Relaxed structures: Pbcm PbO(100) on R-3m CuAlO2(11-20)

3 cells of PbO(100) on 3 of CuAlO2(11-20), with [001] along [1-100]; the film is strained by +3.9% and +2.7% in the plane and −0.8% along its normal. The learned potential PET-MAD placed the film on the substrate, for up to three pairs of terminations. DFT then relaxed up to 6 Å on each side of the interface, with the rest of the substrate held and the rest of the film rigid, and the same atoms of each slab alone.

The interface (39 Al, 39 Cu, 126 O and 48 Pb atoms), relaxed in r2SCAN+rVV10:
252
Lattice="4.9092 0 0 0 16.9451 0 0 0 53.76" pbc="T T F"
O 4.727 1.854 6.879
O 1.821 3.781 6.874
Cu 1.638 5.642 6.937
O 1.454 7.503 6.879
O 3.457 9.429 6.874
Cu 3.274 11.29 6.937
O 3.091 13.151 6.879
O 0.184 15.077 6.874
Cu 0.001 16.938 6.937
Al 3.273 2.819 7.126
Al 0.001 8.467 7.126
Al 1.637 14.116 7.126
Al 0.817 2.822 8.208
Al 2.453 8.47 8.208
Al 4.09 14.118 8.208
O 2.402 1.834 8.362
O 4.143 3.81 8.36
Cu 4.089 5.646 8.403
O 4.038 7.482 8.362
O 0.87 9.459 8.36
Cu 0.816 11.294 8.403
O 0.765 13.131 8.362
O 2.507 15.107 8.36
Cu 2.453 16.943 8.403
Cu 0.002 -0.001 9.749
O 4.895 1.864 9.739
O 1.65 3.783 9.738
Cu 1.638 5.648 9.749
O 1.622 7.512 9.739
O 3.286 9.431 9.738
Cu 3.274 11.296 9.749
O 3.258 13.161 9.739
O 0.013 15.079 9.738
Al 3.272 2.824 9.806
Al 4.908 8.472 9.806
Al 1.635 14.12 9.806
Cu 2.455 0 11.186
O 2.451 1.856 11.188
Al 0.817 2.825 11.153
O 4.094 3.791 11.187
Cu 4.092 5.648 11.186
O 4.088 7.504 11.188
Al 2.454 8.473 11.153
O 0.821 9.44 11.187
Cu 0.819 11.296 11.186
O 0.815 13.153 11.188
Al 4.09 14.122 11.153
O 2.457 15.088 11.187
Cu 0 0 12.596
O 0 1.862 12.596
Al 3.273 2.824 12.596
O 1.636 3.786 12.596
Cu 1.636 5.648 12.596
O 1.636 7.51 12.596
Al 0 8.473 12.596
O 3.273 9.435 12.596
Cu 3.273 11.297 12.596
O 3.273 13.159 12.596
Al 1.636 14.121 12.596
O 0 15.083 12.596
Cu 2.455 0 14.014
O 2.455 1.862 14.014
Al 0.818 2.824 14.014
O 4.091 3.786 14.014
Cu 4.091 5.648 14.014
O 4.091 7.51 14.014
Al 2.455 8.473 14.014
O 0.818 9.435 14.014
Cu 0.818 11.297 14.014
O 0.818 13.159 14.014
Al 4.091 14.121 14.014
O 2.455 15.083 14.014
Cu 0 0 15.431
O 0 1.862 15.431
Al 3.273 2.824 15.431
O 1.636 3.786 15.431
Cu 1.636 5.648 15.431
O 1.636 7.51 15.431
Al 0 8.473 15.431
O 3.273 9.435 15.431
Cu 3.273 11.297 15.431
O 3.273 13.159 15.431
Al 1.636 14.121 15.431
O 0 15.083 15.431
Cu 2.455 0 16.848
O 2.455 1.862 16.848
Al 0.818 2.824 16.848
O 4.091 3.786 16.848
Cu 4.091 5.648 16.848
O 4.091 7.51 16.848
Al 2.455 8.473 16.848
O 0.818 9.435 16.848
Cu 0.818 11.297 16.848
O 0.818 13.159 16.848
Al 4.091 14.121 16.848
O 2.455 15.083 16.848
Cu 0 0 18.265
O 0 1.862 18.265
Al 3.273 2.824 18.265
O 1.636 3.786 18.265
Cu 1.636 5.648 18.265
O 1.636 7.51 18.265
Al 0 8.473 18.265
O 3.273 9.435 18.265
Cu 3.273 11.297 18.265
O 3.273 13.159 18.265
Al 1.636 14.121 18.265
O 0 15.083 18.265
O 2.453 1.854 19.673
Al 0.82 2.822 19.696
O 4.094 3.791 19.672
Cu 4.092 5.648 19.661
O 4.09 7.503 19.673
Al 2.454 8.476 19.694
O 0.82 9.442 19.671
Cu 0.819 11.303 19.674
O 0.819 13.157 19.69
Al 4.089 14.12 19.703
O 2.451 15.087 19.692
Cu 2.453 16.939 19.679
Cu 4.906 -0.001 21.104
O 4.903 1.866 21.112
Al 3.275 2.815 21.053
O 1.652 3.783 21.109
Cu 1.64 5.649 21.103
O 1.626 7.513 21.11
Al 4.908 8.479 21.055
O 3.282 9.434 21.099
Cu 3.273 11.304 21.104
O 3.262 13.167 21.115
Al 1.633 14.127 21.121
O 4.909 15.083 21.107
Cu 4.096 5.655 22.431
Cu 0.815 11.305 22.447
O 2.417 1.833 22.497
O 4.143 3.82 22.476
O 4.048 7.487 22.491
O 0.86 9.461 22.485
O 0.786 13.138 22.537
Cu 2.433 16.922 22.488
Al 0.827 2.826 22.614
Al 2.454 8.484 22.606
Al 4.083 14.147 22.602
O 2.455 15.082 22.581
Al 3.279 2.853 23.726
Al 0 8.476 23.743
Cu 4.861 0.034 23.829
Cu 3.347 11.301 23.844
O 4.746 1.881 23.949
O 1.801 3.794 23.937
Cu 1.64 5.659 23.861
O 3.432 9.457 23.895
O 3.224 13.142 23.919
Al 1.585 14.032 23.94
O 0.102 15.152 23.882
O 1.482 7.522 23.953
O 1.268 13.563 25.665
Pb 1.263 11.306 26.104
Pb 3.994 14.18 26.138
Pb 1.555 0.346 26.49
Pb 3.913 8.276 26.644
Pb 4.013 2.941 26.75
Pb 1.518 5.747 26.819
O 4.056 11.969 26.773
O 4.304 0.75 27.144
O 1.799 2.439 27.261
O 1.798 7.956 27.3
O 4.223 6.177 27.376
O 1.659 11.077 28.343
O 4.167 9.272 28.582
O 4.393 14.753 28.629
O 1.872 16.407 28.579
O 4.263 3.426 28.883
Pb 3.864 11.506 28.902
O 1.795 5.109 28.968
Pb 1.456 8.985 29.228
Pb 1.52 14.335 29.175
Pb 4.029 16.898 29.191
Pb 1.544 2.938 29.412
Pb 3.977 5.589 29.486
Pb 1.508 0.165 32.419
Pb 3.96 2.75 32.411
Pb 1.508 5.813 32.419
Pb 3.96 8.398 32.411
Pb 1.508 11.461 32.419
Pb 3.96 14.046 32.411
O 4.218 0.583 32.988
O 1.762 2.333 32.992
O 4.218 6.231 32.988
O 1.762 7.981 32.992
O 4.218 11.88 32.988
O 1.762 13.63 32.992
O 4.218 3.397 34.52
O 1.764 5.165 34.529
O 4.218 9.045 34.52
O 1.764 10.813 34.529
O 4.218 14.693 34.52
O 1.764 16.462 34.529
Pb 1.501 2.985 35.101
Pb 3.96 5.571 35.089
Pb 1.501 8.633 35.101
Pb 3.96 11.22 35.089
Pb 1.501 14.281 35.101
Pb 3.96 16.868 35.089
Pb 1.508 0.165 38.288
Pb 3.96 2.75 38.28
Pb 1.508 5.813 38.288
Pb 3.96 8.398 38.28
Pb 1.508 11.461 38.288
Pb 3.96 14.046 38.28
O 4.218 0.583 38.856
O 1.762 2.333 38.86
O 4.218 6.231 38.856
O 1.762 7.981 38.86
O 4.218 11.88 38.856
O 1.762 13.63 38.86
O 4.218 3.397 40.389
O 1.764 5.165 40.398
O 4.218 9.045 40.389
O 1.764 10.813 40.398
O 4.218 14.693 40.389
O 1.764 16.462 40.398
Pb 1.501 2.985 40.969
Pb 3.96 5.571 40.957
Pb 1.501 8.633 40.969
Pb 3.96 11.22 40.957
Pb 1.501 14.281 40.969
Pb 3.96 16.868 40.957
Pb 1.504 0.124 44.169
Pb 3.961 2.732 44.167
Pb 1.504 5.772 44.169
Pb 3.961 8.381 44.167
Pb 1.504 11.421 44.169
Pb 3.961 14.029 44.167
O 4.229 0.572 44.744
O 1.774 2.287 44.739
O 4.229 6.221 44.744
O 1.774 7.935 44.739
O 4.229 11.869 44.744
O 1.774 13.584 44.739
O 4.235 3.392 46.273
O 1.779 5.109 46.272
O 4.235 9.041 46.273
O 1.779 10.757 46.272
O 4.235 14.689 46.273
O 1.779 16.406 46.272
Pb 1.504 2.944 46.843
Pb 3.959 5.555 46.846
Pb 1.504 8.592 46.843
Pb 3.959 11.203 46.846
Pb 1.504 14.241 46.843
Pb 3.959 16.852 46.846

The strained slab of Pbcm PbO(100) alone (48 O and 48 Pb atoms), relaxed in r2SCAN+rVV10:
96
Lattice="4.9092 0 0 0 16.9451 0 0 0 33.6" pbc="T T F"
Pb 1.522 0.105 6.644
Pb 3.976 2.716 6.643
Pb 1.52 5.754 6.645
Pb 3.977 8.364 6.643
Pb 1.518 11.401 6.642
Pb 3.974 14.012 6.641
O 4.253 0.553 7.215
O 1.796 2.269 7.216
O 4.252 6.201 7.216
O 1.796 7.918 7.214
O 4.249 11.85 7.213
O 1.794 13.565 7.214
O 4.244 3.381 8.746
O 1.789 5.095 8.748
O 4.246 9.028 8.746
O 1.786 10.741 8.746
O 4.245 14.677 8.744
O 1.791 16.392 8.747
Pb 1.519 2.932 9.319
Pb 3.976 5.54 9.321
Pb 1.521 8.579 9.319
Pb 3.974 11.189 9.319
Pb 1.52 14.23 9.32
Pb 3.978 16.838 9.322
Pb 1.524 0.135 12.532
Pb 3.975 2.72 12.524
Pb 1.524 5.783 12.532
Pb 3.975 8.368 12.524
Pb 1.524 11.432 12.532
Pb 3.975 14.017 12.524
O 4.234 0.553 13.1
O 1.777 2.304 13.104
O 4.234 6.202 13.1
O 1.777 7.952 13.104
O 4.234 11.85 13.1
O 1.777 13.6 13.104
O 4.234 3.367 14.633
O 1.78 5.136 14.641
O 4.234 9.015 14.633
O 1.78 10.784 14.641
O 4.234 14.664 14.633
O 1.78 16.432 14.641
Pb 1.517 2.955 15.213
Pb 3.976 5.542 15.201
Pb 1.517 8.603 15.213
Pb 3.976 11.19 15.201
Pb 1.517 14.252 15.213
Pb 3.976 16.838 15.201
Pb 1.524 0.135 18.401
Pb 3.975 2.72 18.393
Pb 1.524 5.783 18.401
Pb 3.975 8.368 18.393
Pb 1.524 11.432 18.401
Pb 3.975 14.017 18.393
O 4.234 0.553 18.969
O 1.777 2.304 18.973
O 4.234 6.202 18.969
O 1.777 7.952 18.973
O 4.234 11.85 18.969
O 1.777 13.6 18.973
O 4.234 3.367 20.501
O 1.78 5.136 20.51
O 4.234 9.015 20.501
O 1.78 10.784 20.51
O 4.234 14.664 20.501
O 1.78 16.432 20.51
Pb 1.517 2.955 21.082
Pb 3.976 5.542 21.07
Pb 1.517 8.603 21.082
Pb 3.976 11.19 21.07
Pb 1.517 14.252 21.082
Pb 3.976 16.838 21.07
Pb 1.52 0.094 24.282
Pb 3.977 2.703 24.279
Pb 1.52 5.743 24.282
Pb 3.977 8.351 24.279
Pb 1.52 11.391 24.282
Pb 3.977 14 24.279
O 4.245 0.543 24.857
O 1.79 2.257 24.851
O 4.245 6.191 24.857
O 1.79 7.906 24.851
O 4.245 11.84 24.857
O 1.79 13.554 24.851
O 4.25 3.363 26.385
O 1.795 5.079 26.385
O 4.25 9.011 26.385
O 1.795 10.728 26.385
O 4.25 14.659 26.385
O 1.795 16.376 26.385
Pb 1.52 2.914 26.955
Pb 3.975 5.525 26.959
Pb 1.52 8.563 26.955
Pb 3.975 11.174 26.959
Pb 1.52 14.211 26.955
Pb 3.975 16.822 26.959
